Relaxed structures: Ti8MnCu3

In Ti8MnCu3, one Cu atom in 12 (site 1 of 2) was replaced by Ni, Cd or Pt. All runs used one cell of 48 atoms, in which the atoms and the lattice relaxed.

Ti8MnCu3 (P4/mmm), relaxed in r2SCAN:
{"group": "P4/mmm", "cell": {"a": 2.948, "c": 20.728}, "sites": [["Cu", "1b", 0, 0, 0.5], ["Cu", "2h", 0.5, 0.5, 0.245], ["Mn", "1a", 0, 0, 0], ["Ti", "2g", 0, 0, 0.1632], ["Ti", "2g", 0, 0, 0.3273], ["Ti", "2h", 0.5, 0.5, 0.0696], ["Ti", "2h", 0.5, 0.5, 0.4179]]}

Ti8MnCu3 (P4/mmm), relaxed in PBEsol:
{"group": "P4/mmm", "cell": {"a": 2.922, "c": 20.543}, "sites": [["Cu", "1b", 0, 0, 0.5], ["Cu", "2h", 0.5, 0.5, 0.2444], ["Mn", "1a", 0, 0, 0], ["Ti", "2g", 0, 0, 0.1623], ["Ti", "2g", 0, 0, 0.3271], ["Ti", "2h", 0.5, 0.5, 0.0702], ["Ti", "2h", 0.5, 0.5, 0.4176]]}

Ni substituting for Cu (site 1 of 2) in Ti8MnCu3 (P4/mmm), 1 in 12, relaxed in r2SCAN:
{"group": "I4/mmm", "cell": {"a": 5.896, "c": 41.321}, "sites": [["Cu", "2b", 0, 0, 0.5], ["Cu", "4c", 0, 0.5, 0], ["Cu", "16m", 0.2494, 0.2494, 0.3729], ["Mn", "4d", 0, 0.5, 0.25], ["Mn", "4e", 0, 0, 0.25], ["Ni", "2a", 0, 0, 0], ["Ti", "4e", 0, 0, 0.0862], ["Ti", "4e", 0, 0, 0.1681], ["Ti", "4e", 0, 0, 0.3318], ["Ti", "4e", 0, 0, 0.4144], ["Ti", "8g", 0, 0.5, 0.0857], ["Ti", "8g", 0, 0.5, 0.1681], ["Ti", "16m", 0.2479, 0.2479, 0.0404], ["Ti", "16m", 0.2499, 0.2499, 0.2151]]}

Ni substituting for Cu (site 1 of 2) in Ti8MnCu3 (P4/mmm), 1 in 12, relaxed in PBEsol:
{"group": "I4/mmm", "cell": {"a": 5.845, "c": 40.958}, "sites": [["Cu", "2b", 0, 0, 0.5], ["Cu", "4c", 0, 0.5, 0], ["Cu", "16m", 0.2492, 0.2492, 0.3726], ["Mn", "4d", 0, 0.5, 0.25], ["Mn", "4e", 0, 0, 0.25], ["Ni", "2a", 0, 0, 0], ["Ti", "4e", 0, 0, 0.0862], ["Ti", "4e", 0, 0, 0.1685], ["Ti", "4e", 0, 0, 0.3313], ["Ti", "4e", 0, 0, 0.4144], ["Ti", "8g", 0, 0.5, 0.0858], ["Ti", "8g", 0, 0.5, 0.1686], ["Ti", "16m", 0.2479, 0.2479, 0.0405], ["Ti", "16m", 0.25, 0.25, 0.2148]]}

Cd substituting for Cu (site 1 of 2) in Ti8MnCu3 (P4/mmm), 1 in 12, relaxed in r2SCAN:
{"group": "I4/mmm", "cell": {"a": 5.906, "c": 41.83}, "sites": [["Cd", "2a", 0, 0, 0], ["Cu", "2b", 0, 0, 0.5], ["Cu", "4c", 0, 0.5, 0], ["Cu", "16m", 0.2455, 0.2455, 0.1286], ["Mn", "4d", 0, 0.5, 0.25], ["Mn", "4e", 0, 0, 0.2499], ["Ti", "4e", 0, 0, 0.0869], ["Ti", "4e", 0, 0, 0.1696], ["Ti", "4e", 0, 0, 0.3311], ["Ti", "4e", 0, 0, 0.4107], ["Ti", "8g", 0, 0.5, 0.0881], ["Ti", "8g", 0, 0.5, 0.1692], ["Ti", "16m", 0.2429, 0.2429, 0.4566], ["Ti", "16m", 0.2497, 0.2497, 0.2844]]}

Cd substituting for Cu (site 1 of 2) in Ti8MnCu3 (P4/mmm), 1 in 12, relaxed in PBEsol:
{"group": "I4/mmm", "cell": {"a": 5.853, "c": 41.47}, "sites": [["Cd", "2a", 0, 0, 0], ["Cu", "2b", 0, 0, 0.5], ["Cu", "4c", 0, 0.5, 0], ["Cu", "16m", 0.2451, 0.2451, 0.129], ["Mn", "4d", 0, 0.5, 0.25], ["Mn", "4e", 0, 0, 0.2499], ["Ti", "4e", 0, 0, 0.087], ["Ti", "4e", 0, 0, 0.1702], ["Ti", "4e", 0, 0, 0.3308], ["Ti", "4e", 0, 0, 0.4104], ["Ti", "8g", 0, 0.5, 0.0883], ["Ti", "8g", 0, 0.5, 0.1697], ["Ti", "16m", 0.2427, 0.2427, 0.4565], ["Ti", "16m", 0.2496, 0.2496, 0.2847]]}

Pt substituting for Cu (site 1 of 2) in Ti8MnCu3 (P4/mmm), 1 in 12, relaxed in r2SCAN:
{"group": "I4/mmm", "cell": {"a": 5.909, "c": 41.413}, "sites": [["Cu", "2b", 0, 0, 0.5], ["Cu", "4c", 0, 0.5, 0], ["Cu", "16m", 0.2469, 0.2469, 0.1276], ["Mn", "4d", 0, 0.5, 0.25], ["Mn", "4e", 0, 0, 0.25], ["Pt", "2a", 0, 0, 0], ["Ti", "4e", 0, 0, 0.0861], ["Ti", "4e", 0, 0, 0.1688], ["Ti", "4e", 0, 0, 0.3317], ["Ti", "4e", 0, 0, 0.4127], ["Ti", "8g", 0, 0.5, 0.0865], ["Ti", "8g", 0, 0.5, 0.1685], ["Ti", "16m", 0.2473, 0.2473, 0.4586], ["Ti", "16m", 0.2499, 0.2499, 0.2848]]}

Pt substituting for Cu (site 1 of 2) in Ti8MnCu3 (P4/mmm), 1 in 12, relaxed in PBEsol:
{"group": "I4/mmm", "cell": {"a": 5.858, "c": 41.047}, "sites": [["Cu", "2b", 0, 0, 0.5], ["Cu", "4c", 0, 0.5, 0], ["Cu", "16m", 0.2468, 0.2468, 0.1279], ["Mn", "4d", 0, 0.5, 0.25], ["Mn", "4e", 0, 0, 0.2499], ["Pt", "2a", 0, 0, 0], ["Ti", "4e", 0, 0, 0.0861], ["Ti", "4e", 0, 0, 0.1693], ["Ti", "4e", 0, 0, 0.3313], ["Ti", "4e", 0, 0, 0.4125], ["Ti", "8g", 0, 0.5, 0.0867], ["Ti", "8g", 0, 0.5, 0.1689], ["Ti", "16m", 0.247, 0.247, 0.4584], ["Ti", "16m", 0.2497, 0.2497, 0.2851]]}
